Relaxed structures from a DFT study of these cases:
- H2 adsorbed on a full inhibitor layer of 3-hexyne (bound by hexyne + H* → C6H11*; 2.8 per nm²) on Cu2O(100) with 5.6 bridging OH per nm² (a model of copper's native oxide)
- the reaction C6H11O* + H2 → C6H12O + H* at a full inhibitor layer of 3-hexyne (bound by hexyne + H* → C6H11*; 2.8 per nm²) on Cu2O(100) with 5.6 bridging OH per nm² (a model of copper's native oxide)
- the reaction C6H11* + H2 → C6H12 + H* at a full inhibitor layer of 3-hexyne (bound by hexyne + H* → C6H11*; 2.8 per nm²) on Cu2O(100) with 5.6 bridging OH per nm² (a model of copper's native oxide)

They can include metastable forms and reference structures, such as a clean host or a free molecule. Learned potentials proposed many of the starting structures, and made any amorphous part.

A slab (C18Cu64H46O39), relaxed in r2SCAN+rVV10 with the first 56 atoms held:
167
Lattice="11.9648 0 0 0 11.9648 0 0 0 30" pbc="T T F"
H 2.984 0.804 6.008
H 8.967 0.816 6.012
H 5.975 3.802 6.002
H 11.955 3.81 6.005
H 2.991 6.791 6.003
H 8.97 6.787 6
H -0.001 9.783 6.015
H 5.982 9.79 6.003
O 5.976 2.989 6.521
O 11.957 2.994 6.521
O 2.989 5.976 6.522
O 8.971 5.975 6.521
O 5.98 8.975 6.521
O 11.962 8.967 6.53
O 2.984 11.954 6.526
O 8.966 11.963 6.525
Cu 1.565 0.014 7.71
Cu 4.402 0.014 7.711
Cu 7.549 0.019 7.712
Cu 10.384 0.017 7.71
Cu 1.411 3.013 7.706
Cu 4.558 3.011 7.706
Cu 7.394 3.013 7.707
Cu 10.54 3.014 7.707
Cu 1.57 6.001 7.706
Cu 4.406 5.999 7.708
Cu 7.552 5.999 7.706
Cu 10.388 6.001 7.708
Cu 1.416 8.988 7.714
Cu 4.563 8.997 7.706
Cu 7.397 8.995 7.708
Cu 10.542 8.988 7.713
O 5.975 0.001 8.656
O 2.984 2.988 8.651
O 8.967 2.99 8.653
O 5.98 5.982 8.652
O 11.962 5.983 8.652
O 2.992 8.972 8.655
O 8.968 8.971 8.656
O 11.957 11.963 8.655
Cu 2.983 1.487 9.714
Cu 5.978 1.505 9.71
Cu 8.969 1.488 9.714
Cu 11.958 1.503 9.708
Cu 2.985 4.491 9.708
Cu 5.98 4.481 9.716
Cu 8.97 4.493 9.71
Cu 11.96 4.482 9.714
Cu 2.989 7.469 9.715
Cu 5.978 7.486 9.708
Cu 8.969 7.469 9.718
Cu 11.961 7.485 9.71
Cu 2.986 10.476 9.71
Cu 5.977 10.464 9.717
Cu 8.969 10.476 9.71
Cu 11.958 10.46 9.715
O 0.106 2.989 10.78
O 5.882 2.99 10.785
O 2.926 5.982 10.768
O 9.004 5.98 10.781
O 0.078 8.968 10.813
O 5.942 8.971 10.806
O 2.962 11.962 10.807
O 8.96 11.957 10.776
Cu 4.471 0.006 11.846
Cu 7.443 -0.001 11.805
Cu 10.537 2.938 11.781
Cu 7.432 2.974 11.776
Cu 7.493 5.94 11.822
Cu 4.447 5.995 11.789
Cu 7.487 8.928 11.838
Cu 10.453 11.904 11.836
Cu 1.561 3.047 11.91
Cu 4.443 2.999 11.939
Cu 1.445 5.943 11.856
Cu 10.468 5.941 11.884
Cu 10.55 8.898 11.903
Cu 4.464 8.988 11.937
Cu 1.473 11.961 11.879
Cu 1.536 9.008 11.965
O 8.988 2.931 12.755
O 5.955 5.94 12.822
O 5.971 0.059 12.891
O 9.004 8.837 12.913
O 11.928 11.888 12.917
O 11.946 5.871 12.965
O 2.998 3.117 13.071
O 3.007 9.012 13.088
Cu 8.888 1.383 13.748
Cu 9.027 4.529 13.673
Cu 3.005 4.864 13.743
Cu 2.979 7.245 13.719
Cu 6.099 10.38 13.743
Cu 6.167 1.651 13.809
Cu 5.998 4.393 13.806
Cu 6.068 7.507 13.769
Cu 8.9 10.443 13.815
Cu 11.693 1.497 13.859
Cu 11.779 4.294 13.902
Cu 8.82 7.298 13.921
Cu 0.124 7.456 13.875
Cu 11.919 10.32 13.868
Cu 2.382 1.689 14.037
Cu 3.559 10.385 14.239
H 3.009 6.058 14.756
H 4.337 0.67 14.927
O 6.146 8.935 14.928
O 8.674 11.926 14.914
O 6.091 3.029 15.04
O 8.915 5.815 15.036
O 0.196 8.897 15.035
O 11.539 2.889 15.088
O 1.845 0.49 15.341
H 6.987 8.935 15.404
H 6.93 3.17 15.511
H 9.319 0.009 15.628
C 4.113 11.76 15.556
H 0.32 2.814 15.698
H 11.481 6.042 15.948
H 6.527 6.45 15.887
C 2.749 11.726 15.927
H 6.18 11.438 15.977
H 9.5 3.62 16.082
C 8.276 5.298 16.132
H 10.512 10.512 16.059
C 11.661 8.82 16.306
C 5.233 11.448 16.531
C 8.664 4.095 16.6
C 7.204 6.166 16.706
H 8.45 7.955 16.706
H 1.582 10.142 16.705
H 1.335 7.597 16.811
C 10.799 9.735 16.767
C 11.533 6.369 16.992
H 5.129 10.445 16.951
C 0.291 7.71 17.125
C 2.249 10.915 17.091
H 5.416 1.534 17.199
H 6.605 5.599 17.419
H 10.508 6.432 17.356
C 7.755 7.427 17.369
H 7.866 2.36 17.545
H 8.261 10.462 17.519
H 0.565 0.206 17.61
C 5.332 0.535 17.635
H 0.087 5.592 17.558
H 6.947 8.109 17.641
H 3.084 10.414 17.581
C 8.174 3.379 17.819
H 9.337 11.789 17.961
C 1.47 11.783 18.079
H 7.287 3.859 18.238
H 0.301 8.016 18.175
C 10.242 9.826 18.157
C 9.042 10.767 18.221
H 6.208 0.362 18.267
H 4.447 0.522 18.276
H 8.307 7.175 18.277
H 2.066 0.667 18.422
H 10.158 2.795 18.481
H 9.949 8.835 18.517
C 9.265 3.276 18.889
H 11.007 10.185 18.857
H 1.182 11.197 18.953
H 9.558 4.268 19.239
H 8.607 10.798 19.221
H 8.927 2.691 19.747

A slab (C24Cu64H58O40), relaxed in r2SCAN+rVV10 with the first 56 atoms held:
186
Lattice="11.9648 0 0 0 11.9648 0 0 0 30" pbc="T T F"
H 2.984 0.804 6.008
H 8.967 0.816 6.012
H 5.975 3.802 6.002
H 11.955 3.81 6.005
H 2.991 6.791 6.003
H 8.97 6.787 6
H 5.982 9.79 6.003
H 11.963 9.783 6.015
O 5.976 2.989 6.521
O 11.957 2.994 6.521
O 2.989 5.976 6.522
O 8.971 5.975 6.521
O 5.98 8.975 6.521
O 11.962 8.967 6.53
O 2.984 11.954 6.526
O 8.966 11.963 6.525
Cu 1.565 0.014 7.71
Cu 4.402 0.014 7.711
Cu 7.549 0.019 7.712
Cu 10.384 0.017 7.71
Cu 1.411 3.013 7.706
Cu 4.558 3.011 7.706
Cu 7.394 3.013 7.707
Cu 10.54 3.014 7.707
Cu 1.57 6.001 7.707
Cu 4.406 5.999 7.709
Cu 7.552 5.999 7.706
Cu 10.388 6.001 7.708
Cu 1.416 8.988 7.714
Cu 4.563 8.997 7.707
Cu 7.397 8.995 7.708
Cu 10.542 8.988 7.713
O 5.975 0.001 8.656
O 2.984 2.989 8.651
O 8.967 2.991 8.653
O 5.98 5.982 8.652
O 11.962 5.983 8.652
O 2.992 8.972 8.655
O 8.968 8.971 8.656
O 11.957 11.963 8.655
Cu 2.983 1.487 9.713
Cu 5.978 1.505 9.71
Cu 8.969 1.488 9.714
Cu 11.959 1.503 9.708
Cu 2.985 4.491 9.708
Cu 5.98 4.481 9.716
Cu 8.97 4.493 9.71
Cu 11.96 4.482 9.714
Cu 2.989 7.469 9.715
Cu 5.978 7.486 9.708
Cu 8.969 7.469 9.718
Cu 11.961 7.485 9.71
Cu 2.986 10.476 9.71
Cu 5.977 10.463 9.717
Cu 8.969 10.476 9.71
Cu 11.958 10.46 9.715
O 0.021 2.988 10.78
O 5.974 2.993 10.783
O 2.959 5.982 10.779
O 9.01 5.98 10.795
O 0.034 8.965 10.803
O 5.944 8.969 10.796
O 2.942 11.963 10.809
O 8.984 11.957 10.782
Cu 4.46 0.043 11.839
Cu 7.469 0.03 11.813
Cu 10.487 2.93 11.834
Cu 1.516 2.985 11.845
Cu 7.486 2.976 11.828
Cu 7.501 5.939 11.847
Cu 4.455 5.969 11.828
Cu 7.477 8.94 11.829
Cu 4.505 2.939 11.884
Cu 1.504 5.898 11.884
Cu 10.49 5.913 11.889
Cu 10.52 8.894 11.902
Cu 1.485 9.063 11.939
Cu 4.452 9.065 11.89
Cu 10.462 11.891 11.864
Cu 1.46 11.95 11.899
O 5.975 0.134 12.868
O 8.988 2.926 12.885
O 3.002 2.957 12.929
O 5.961 5.923 12.857
O 8.978 8.859 12.911
O 0.025 5.811 12.953
O 2.98 9.203 13.004
O 11.928 11.848 12.961
Cu 9.023 4.558 13.746
Cu 6.007 7.535 13.736
Cu 6.074 10.462 13.715
Cu 8.911 1.352 13.846
Cu 6.022 4.366 13.835
Cu 3.105 4.55 13.83
Cu 0.117 7.449 13.79
Cu 3.003 7.554 13.815
Cu 11.647 1.464 13.883
Cu 6.203 1.674 13.857
Cu 11.76 4.262 13.92
Cu 8.797 7.333 13.924
Cu 11.851 10.294 13.936
Cu 8.908 10.434 13.86
Cu 2.329 1.657 14.029
Cu 3.528 10.537 14.207
O 3.08 6.052 14.91
O 6.062 8.999 14.857
H 4.275 0.78 15.049
O 8.718 11.878 15.002
O 11.44 2.866 15.099
O 6.165 3.031 15.113
O 8.921 5.887 15.073
O 0.051 8.821 15.05
O 1.77 0.552 15.408
H 6.873 8.99 15.382
H 7.02 3.179 15.552
C 4.041 11.829 15.615
H 6.467 6.481 15.748
H 9.402 11.876 15.681
H 0.181 2.772 15.753
H 11.172 6.513 15.925
H 1.83 3.964 16.03
H 6.102 11.466 16.04
C 2.671 11.764 15.967
C 8.245 5.419 16.169
C 3.457 6.132 16.222
H 3.423 8.209 16.2
H 9.552 3.808 16.343
H 4.348 4.211 16.276
C 11.421 8.583 16.266
H 10.909 10.56 16.391
C 7.09 6.246 16.623
H 0.762 6.988 16.577
H 1.494 10.132 16.64
C 5.148 11.448 16.58
C 11.645 7.155 16.684
H 8.274 8.072 16.71
C 8.669 4.289 16.764
C 3.601 7.326 16.817
C 3.638 4.798 16.876
C 10.838 9.603 16.916
H 5.031 10.419 16.931
C 2.326 4.02 17.006
C 2.159 10.885 17.075
H 8.069 1.638 17.246
H 2.506 2.999 17.35
H 6.461 5.664 17.299
C 7.515 7.547 17.302
H 5.362 1.479 17.385
H 6.655 8.206 17.44
H 2.99 10.353 17.541
H 8.282 10.439 17.507
H 0.504 0.189 17.661
H 1.642 4.513 17.701
C 5.232 0.457 17.754
H 4.086 4.928 17.863
C 8.092 3.673 18.004
H 7.002 3.78 18.026
H 9.416 11.681 18.031
H 9.546 2.078 18.106
C 8.459 2.197 18.102
H 10.109 6.665 18.146
C 11.195 6.686 18.059
C 1.381 11.691 18.115
H 11.541 5.662 18.214
H 7.949 7.351 18.283
C 3.9 7.566 18.264
C 10.174 9.666 18.258
C 9.037 10.683 18.259
H 6.077 0.222 18.406
H 4.321 0.428 18.356
H 4.455 8.506 18.362
H 1.995 0.519 18.547
H 9.792 8.694 18.558
H 4.56 6.79 18.665
H 1.951 8.404 18.735
H 8.461 4.192 18.9
H 11.603 7.303 18.86
H 1.047 11.04 18.924
H 8.065 1.74 19.01
H 10.898 9.959 19.031
H 2.106 6.693 19.113
C 2.636 7.648 19.126
H 8.545 10.736 19.233
H 4.91 2.77 19.592
H 5.039 3.281 20.116
H 2.869 7.898 20.164

A slab (C24Cu64H58O40), relaxed in r2SCAN+rVV10 with the first 56 atoms held:
186
Lattice="11.9648 0 0 0 11.9648 0 0 0 30" pbc="T T F"
H 2.984 0.804 6.008
H 8.967 0.816 6.012
H 5.975 3.802 6.002
H 11.955 3.81 6.005
H 2.991 6.791 6.003
H 8.97 6.787 6
H 5.982 9.79 6.003
H 11.963 9.783 6.015
O 5.976 2.989 6.521
O 11.957 2.994 6.521
O 2.989 5.976 6.522
O 8.971 5.975 6.521
O 5.98 8.975 6.521
O 11.962 8.967 6.53
O 2.984 11.954 6.526
O 8.966 11.963 6.525
Cu 1.565 0.014 7.71
Cu 4.402 0.014 7.711
Cu 7.549 0.019 7.712
Cu 10.384 0.017 7.71
Cu 1.411 3.013 7.706
Cu 4.558 3.011 7.706
Cu 7.394 3.013 7.707
Cu 10.54 3.014 7.707
Cu 1.57 6.001 7.707
Cu 4.406 5.999 7.709
Cu 7.552 5.999 7.706
Cu 10.388 6.001 7.708
Cu 1.416 8.988 7.714
Cu 4.563 8.997 7.707
Cu 7.397 8.995 7.708
Cu 10.542 8.988 7.713
O 5.975 0.001 8.656
O 2.984 2.989 8.651
O 8.967 2.991 8.653
O 5.98 5.982 8.652
O 11.962 5.983 8.652
O 2.992 8.972 8.655
O 8.968 8.971 8.656
O 11.957 11.963 8.655
Cu 2.983 1.487 9.713
Cu 5.978 1.505 9.71
Cu 8.969 1.488 9.714
Cu 11.959 1.503 9.708
Cu 2.985 4.491 9.708
Cu 5.98 4.481 9.716
Cu 8.97 4.493 9.71
Cu 11.96 4.482 9.714
Cu 2.989 7.469 9.715
Cu 5.978 7.486 9.708
Cu 8.969 7.469 9.718
Cu 11.961 7.485 9.71
Cu 2.986 10.476 9.71
Cu 5.977 10.463 9.717
Cu 8.969 10.476 9.71
Cu 11.958 10.46 9.715
O 0.078 2.991 10.774
O 5.919 2.993 10.778
O 2.921 5.981 10.783
O 9.019 5.979 10.796
O 0.05 8.966 10.808
O 5.96 8.968 10.803
O 2.957 11.963 10.805
O 8.955 11.958 10.775
Cu 4.467 0.004 11.843
Cu 10.521 2.947 11.786
Cu 7.457 2.982 11.781
Cu 4.415 5.999 11.836
Cu 7.492 5.962 11.829
Cu 7.492 8.922 11.848
Cu 10.442 11.898 11.838
Cu 7.438 11.956 11.803
Cu 4.469 2.934 11.905
Cu 1.541 2.988 11.88
Cu 1.483 5.94 11.918
Cu 10.494 5.952 11.902
Cu 10.54 8.892 11.914
Cu 4.476 9.042 11.914
Cu 1.504 9.06 11.948
Cu 1.461 11.959 11.87
O 8.992 2.932 12.783
O 5.945 5.983 12.833
O 5.968 0.048 12.89
O 9.001 8.83 12.93
O 11.919 11.878 12.913
O 2.998 2.946 12.998
O 0.009 5.9 13.003
O 2.997 9.167 13.025
Cu 9.028 4.541 13.678
Cu 8.876 1.375 13.758
Cu 11.655 1.486 13.848
Cu 6.184 1.647 13.79
Cu 5.996 4.411 13.778
Cu 6.043 7.537 13.804
Cu 6.108 10.384 13.767
Cu 8.874 10.434 13.826
Cu 11.769 4.305 13.907
Cu 3.058 4.567 13.856
Cu 8.806 7.301 13.94
Cu 0.102 7.49 13.922
Cu 2.984 7.54 13.877
Cu 11.892 10.327 13.889
Cu 2.32 1.596 14.04
Cu 3.577 10.485 14.231
O 8.608 11.917 14.909
H 4.286 0.763 14.975
O 6.121 3.037 15.006
O 8.889 5.815 15.046
O 3.015 6.043 14.981
O 6.144 8.96 14.974
O 11.462 2.883 15.061
O 0.131 8.93 15.094
O 1.801 0.439 15.399
H 6.991 8.949 15.438
H 6.961 3.193 15.476
C 4.106 11.83 15.589
H 0.196 2.793 15.722
H 9.21 11.943 15.661
H 11.547 6.092 15.909
H 6.524 6.49 15.972
H 6.189 11.543 15.973
C 2.748 11.714 15.967
H 9.435 3.592 16.061
H 1.825 3.972 16.132
C 8.264 5.306 16.149
H 10.61 10.712 16.084
H 4.39 4.15 16.166
C 3.516 6.073 16.255
H 3.566 8.148 16.288
C 11.559 8.901 16.351
C 5.252 11.553 16.543
C 8.625 4.087 16.598
H 8.512 7.972 16.688
H 1.635 10.081 16.717
C 3.731 4.711 16.842
C 7.237 6.202 16.758
C 10.771 9.895 16.788
C 3.754 7.243 16.867
C 2.432 3.926 17.043
C 11.437 6.409 16.953
H 1.182 7.704 17.018
H 5.169 10.558 16.989
C 2.307 10.845 17.113
H 5.435 1.655 17.153
H 10.372 6.408 17.177
C 0.104 7.775 17.2
H 2.639 2.876 17.258
C 7.835 7.461 17.383
H 8.16 10.494 17.422
H 6.663 5.653 17.504
H 3.169 10.336 17.546
C 5.347 0.67 17.618
H 7.842 2.364 17.574
H 11.916 5.65 17.575
H 7.048 8.158 17.676
H 0.665 0.136 17.75
C 8.148 3.387 17.832
H 4.257 4.797 17.795
H 9.119 11.914 17.85
H 1.839 4.343 17.859
C 8.894 10.881 18.135
H 7.259 3.868 18.249
C 10.161 10.028 18.152
C 1.562 11.651 18.177
H 6.218 0.517 18.261
H 4.456 0.676 18.251
H 8.417 7.213 18.274
C 4.217 7.43 18.279
H 11.944 8.046 18.252
H 4.853 8.321 18.325
H 10.136 2.819 18.494
H 2.186 0.484 18.585
H 4.847 6.595 18.597
H 9.925 9.04 18.557
C 9.245 3.307 18.898
H 10.873 10.481 18.854
H 2.455 8.46 19.039
H 1.264 11.001 19.001
H 8.424 10.915 19.12
H 9.537 4.307 19.225
H 2.424 6.716 19.276
C 3.074 7.595 19.286
H 8.912 2.74 19.77
H 4.818 10.757 19.852
H 4.347 10.219 20.056
H 3.456 7.728 20.302

A slab (C24Cu64H56O40), relaxed in r2SCAN+rVV10 with the first 56 atoms held:
184
Lattice="11.9648 0 0 0 11.9648 0 0 0 30" pbc="T T F"
H 2.984 0.804 6.008
H 8.967 0.816 6.012
H 5.975 3.802 6.002
H 11.955 3.81 6.005
H 2.991 6.791 6.003
H 8.97 6.787 6
H 5.982 9.79 6.003
H 11.963 9.783 6.015
O 5.976 2.989 6.521
O 11.957 2.994 6.521
O 2.989 5.976 6.522
O 8.971 5.975 6.521
O 5.98 8.975 6.521
O 11.962 8.967 6.53
O 2.984 11.954 6.526
O 8.966 11.963 6.525
Cu 1.565 0.014 7.71
Cu 4.402 0.014 7.711
Cu 7.549 0.019 7.712
Cu 10.384 0.017 7.71
Cu 1.411 3.013 7.706
Cu 4.558 3.011 7.706
Cu 7.394 3.013 7.707
Cu 10.54 3.014 7.707
Cu 1.57 6.001 7.707
Cu 4.406 5.999 7.709
Cu 7.552 5.999 7.706
Cu 10.388 6.001 7.708
Cu 1.416 8.988 7.714
Cu 4.563 8.997 7.707
Cu 7.397 8.995 7.708
Cu 10.542 8.988 7.713
O 5.975 0.001 8.656
O 2.984 2.989 8.651
O 8.967 2.991 8.653
O 5.98 5.982 8.652
O 11.962 5.983 8.652
O 2.992 8.972 8.655
O 8.968 8.971 8.656
O 11.957 11.963 8.655
Cu 2.983 1.487 9.713
Cu 5.978 1.505 9.71
Cu 8.969 1.488 9.714
Cu 11.959 1.503 9.708
Cu 2.985 4.491 9.708
Cu 5.98 4.481 9.716
Cu 8.97 4.493 9.71
Cu 11.96 4.482 9.714
Cu 2.989 7.469 9.715
Cu 5.978 7.486 9.708
Cu 8.969 7.469 9.718
Cu 11.961 7.485 9.71
Cu 2.986 10.476 9.71
Cu 5.977 10.463 9.717
Cu 8.969 10.476 9.71
Cu 11.958 10.46 9.715
O 0.046 2.99 10.778
O 5.962 2.992 10.782
O 2.936 5.982 10.78
O 9.015 5.979 10.796
O 0.043 8.966 10.808
O 5.94 8.969 10.797
O 2.962 11.963 10.807
O 8.955 11.958 10.776
Cu 7.443 0.015 11.808
Cu 7.484 2.991 11.815
Cu 10.508 2.958 11.822
Cu 7.502 5.94 11.849
Cu 4.429 5.968 11.833
Cu 7.472 8.909 11.832
Cu 10.445 11.902 11.835
Cu 4.467 0.023 11.856
Cu 4.501 2.944 11.894
Cu 1.532 2.985 11.855
Cu 1.485 5.942 11.893
Cu 10.495 5.944 11.896
Cu 10.518 8.885 11.894
Cu 4.458 9.05 11.905
Cu 1.465 11.959 11.87
Cu 1.488 9.06 11.956
O 5.947 5.93 12.842
O 5.973 0.088 12.896
O 8.999 2.968 12.855
O 8.977 8.803 12.906
O 11.921 11.878 12.912
O 3.008 2.955 12.954
O 0.02 5.897 12.986
O 2.986 9.181 13.024
Cu 9.084 4.587 13.736
Cu 6.102 10.407 13.74
Cu 8.913 1.384 13.791
Cu 11.679 1.496 13.842
Cu 6.212 1.661 13.831
Cu 6.031 4.384 13.826
Cu 2.975 4.57 13.827
Cu 6.033 7.512 13.767
Cu 8.879 10.409 13.8
Cu 11.839 4.317 13.923
Cu 8.856 7.281 13.944
Cu 11.936 7.484 13.902
Cu 3.055 7.576 13.899
Cu 11.814 10.336 13.897
Cu 2.348 1.603 14.005
Cu 3.576 10.516 14.202
O 2.972 6.054 14.938
O 6.122 8.955 14.913
O 8.66 11.887 14.895
H 4.296 0.785 15.046
O 11.58 2.89 15.08
O 6.188 3.034 15.073
O 9.052 5.861 15.125
O 11.86 8.91 15.089
O 1.796 0.448 15.347
H 6.959 8.947 15.396
H 7.047 3.172 15.505
C 4.09 11.823 15.602
H 9.289 11.846 15.625
H 0.361 2.764 15.682
H 6.565 6.333 15.775
C 2.717 11.675 15.907
H 3.791 3.29 15.981
H 6.153 11.449 15.999
H 9.661 3.694 16.211
C 8.363 5.317 16.181
H 11.354 6.744 16.202
H 1.568 4.564 16.272
C 3.138 5.964 16.294
C 11.182 8.865 16.272
H 10.875 10.917 16.288
H 4.315 7.682 16.422
H 1.475 10.067 16.49
C 5.209 11.463 16.558
C 8.784 4.139 16.684
C 7.188 6.108 16.654
H 8.247 8.01 16.739
C 10.679 9.984 16.822
C 2.455 4.765 16.887
H 5.085 10.45 16.949
C 3.352 3.528 16.955
C 3.845 6.872 16.983
C 11.204 7.526 16.955
C 2.214 10.725 16.955
H 5.466 1.519 17.28
H 2.796 2.651 17.295
H 6.566 5.495 17.307
C 7.557 7.416 17.35
H 3.031 10.098 17.31
H 10.236 7.319 17.412
H 8.008 10.527 17.424
H 7.84 2.418 17.525
H 6.664 8.016 17.54
H 4.185 3.696 17.643
H 1.321 7.601 17.569
C 5.336 0.515 17.691
H 0.713 0.099 17.761
H 8.953 11.961 17.828
C 8.234 3.389 17.857
H 2.092 5.004 17.889
C 0.337 7.455 18.018
C 8.738 10.93 18.13
C 1.554 11.467 18.118
C 10.011 10.085 18.156
H 6.196 0.291 18.327
H 4.442 0.523 18.319
H 7.391 3.917 18.31
H 8.05 7.226 18.306
H 10.155 2.589 18.471
H 0.329 6.481 18.512
C 4.083 6.834 18.463
H 9.776 9.086 18.532
H 2.257 0.169 18.621
H 5.086 6.437 18.671
H 4.655 8.92 18.684
H 0.188 8.223 18.78
C 9.311 3.126 18.912
H 3.39 6.136 18.941
H 10.701 10.527 18.889
H 1.178 10.754 18.854
H 2.958 8.602 19.049
C 3.969 8.2 19.139
H 8.273 10.974 19.117
H 9.694 4.065 19.318
H 8.921 2.526 19.736
H 4.214 8.134 20.2

A slab (C18Cu64H46O40), relaxed in r2SCAN+rVV10 with the first 56 atoms held:
168
Lattice="11.9648 0 0 0 11.9648 0 0 0 30" pbc="T T F"
H 2.984 0.804 6.008
H 8.967 0.816 6.012
H 5.975 3.802 6.002
H 11.955 3.81 6.005
H 2.991 6.791 6.003
H 8.97 6.787 6
H 5.982 9.79 6.003
H 11.963 9.783 6.015
O 5.976 2.989 6.521
O 11.957 2.994 6.521
O 2.989 5.976 6.522
O 8.971 5.975 6.521
O 5.98 8.975 6.521
O 11.962 8.967 6.53
O 2.984 11.954 6.526
O 8.966 11.963 6.525
Cu 1.565 0.014 7.71
Cu 4.402 0.014 7.711
Cu 7.549 0.019 7.712
Cu 10.384 0.017 7.71
Cu 1.411 3.013 7.706
Cu 4.558 3.011 7.706
Cu 7.394 3.013 7.707
Cu 10.54 3.014 7.707
Cu 1.57 6.001 7.707
Cu 4.406 5.999 7.709
Cu 7.552 5.999 7.706
Cu 10.388 6.001 7.708
Cu 1.416 8.988 7.714
Cu 4.563 8.997 7.707
Cu 7.397 8.995 7.708
Cu 10.542 8.988 7.713
O 5.975 0.001 8.656
O 2.984 2.989 8.651
O 8.967 2.991 8.653
O 5.98 5.982 8.652
O 11.962 5.983 8.652
O 2.992 8.972 8.655
O 8.968 8.971 8.656
O 11.957 11.963 8.655
Cu 2.983 1.487 9.713
Cu 5.978 1.505 9.71
Cu 8.969 1.488 9.714
Cu 11.959 1.503 9.708
Cu 2.985 4.491 9.708
Cu 5.98 4.481 9.716
Cu 8.97 4.493 9.71
Cu 11.96 4.482 9.714
Cu 2.989 7.469 9.715
Cu 5.978 7.486 9.708
Cu 8.969 7.469 9.718
Cu 11.961 7.485 9.71
Cu 2.986 10.476 9.71
Cu 5.977 10.463 9.717
Cu 8.969 10.476 9.71
Cu 11.958 10.46 9.715
O 0.054 2.991 10.779
O 5.948 2.992 10.784
O 2.938 5.981 10.779
O 9.013 5.979 10.794
O 0.053 8.968 10.808
O 5.934 8.969 10.798
O 2.97 11.961 10.807
O 8.954 11.958 10.775
Cu 7.445 0.01 11.812
Cu 7.473 2.986 11.812
Cu 10.51 2.961 11.816
Cu 7.501 5.938 11.845
Cu 4.446 5.972 11.816
Cu 7.472 8.918 11.825
Cu 10.448 11.924 11.829
Cu 1.468 0.006 11.863
Cu 4.473 0.014 11.859
Cu 4.49 2.933 11.904
Cu 1.532 2.982 11.868
Cu 1.478 5.949 11.886
Cu 10.486 5.953 11.899
Cu 10.524 8.899 11.886
Cu 4.456 9.028 11.916
Cu 1.494 9.052 11.963
O 8.997 2.96 12.841
O 5.953 5.932 12.843
O 5.978 0.079 12.903
O 8.982 8.817 12.895
O 11.924 11.931 12.906
O 3 2.929 12.975
O 0.013 5.927 12.985
O 2.985 9.13 13.043
Cu 9.06 4.577 13.726
Cu 6.12 10.396 13.745
Cu 8.915 1.386 13.793
Cu 6.201 1.66 13.832
Cu 6.008 4.385 13.83
Cu 6.046 7.51 13.772
Cu 8.888 10.422 13.794
Cu 11.7 1.544 13.85
Cu 11.83 4.358 13.934
Cu 3.061 4.53 13.863
Cu 8.826 7.293 13.927
Cu 3.053 7.495 13.873
Cu 11.939 7.526 13.883
Cu 11.824 10.388 13.886
Cu 2.366 1.565 14.026
Cu 3.606 10.467 14.208
O 6.146 8.947 14.924
O 8.689 11.891 14.905
H 4.319 0.748 15.024
O 3.183 6.005 14.961
O 11.606 2.933 15.094
O 6.139 3.03 15.074
O 8.978 5.861 15.099
O 11.873 8.959 15.069
O 1.831 0.374 15.345
H 6.987 8.937 15.399
H 6.985 3.176 15.529
H 2.474 5.994 15.615
C 4.135 11.789 15.594
H 9.341 11.848 15.614
H 0.403 2.827 15.679
H 6.552 6.434 15.897
C 2.769 11.623 15.909
H 6.209 11.477 15.99
H 9.57 3.676 16.155
C 8.33 5.342 16.191
H 10.948 6.808 16.163
C 11.241 8.906 16.279
H 10.941 10.95 16.303
H 1.463 7.409 16.542
H 1.555 10.011 16.541
C 5.266 11.474 16.551
C 8.733 4.15 16.671
C 7.224 6.189 16.733
H 8.391 8.031 16.722
C 11.295 7.543 16.9
C 10.763 10.022 16.854
H 5.171 10.466 16.963
C 2.287 10.689 16.985
H 5.43 1.556 17.235
C 0.753 7.2 17.348
H 6.628 5.614 17.443
C 7.713 7.481 17.385
H 3.117 10.085 17.355
H 8.107 10.573 17.468
H 7.819 2.454 17.595
H 0.832 6.147 17.629
H 6.872 8.131 17.636
C 5.363 0.553 17.664
H 10.614 7.479 17.749
H 0.766 0.057 17.752
H 9.051 0.052 17.835
C 8.239 3.428 17.886
C 1.619 11.456 18.127
H 1.054 7.807 18.204
C 10.117 10.153 18.196
C 8.84 10.993 18.16
H 6.246 0.386 18.285
H 4.484 0.522 18.311
H 8.264 7.267 18.303
H 10.182 2.62 18.411
H 7.426 3.972 18.372
H 2.31 0.193 18.598
H 9.891 9.167 18.606
C 9.371 3.179 18.885
H 10.814 10.623 18.903
H 1.262 10.763 18.89
H 8.381 11.057 19.149
H 9.788 4.123 19.243
H 9.025 2.604 19.747

A molecule (C6H12), relaxed in r2SCAN+rVV10:
18
C6H12
H -1.234 0.839 -0.327
C 0.568 2.942 0.329
C 0.777 1.709 -0.551
C -0.174 0.605 -0.219
C 0.171 -0.604 0.215
C -0.78 -1.707 0.548
C -0.565 -2.944 -0.326
H -0.454 3.317 0.238
H 1.247 3.748 0.048
H 0.739 2.7 1.38
H 1.805 1.347 -0.451
H 0.647 1.999 -1.6
H -0.652 -1.993 1.599
H -1.807 -1.348 0.444
H -0.734 -2.707 -1.378
H -1.243 -3.75 -0.044
H 0.457 -3.316 -0.23
H 1.231 -0.837 0.324
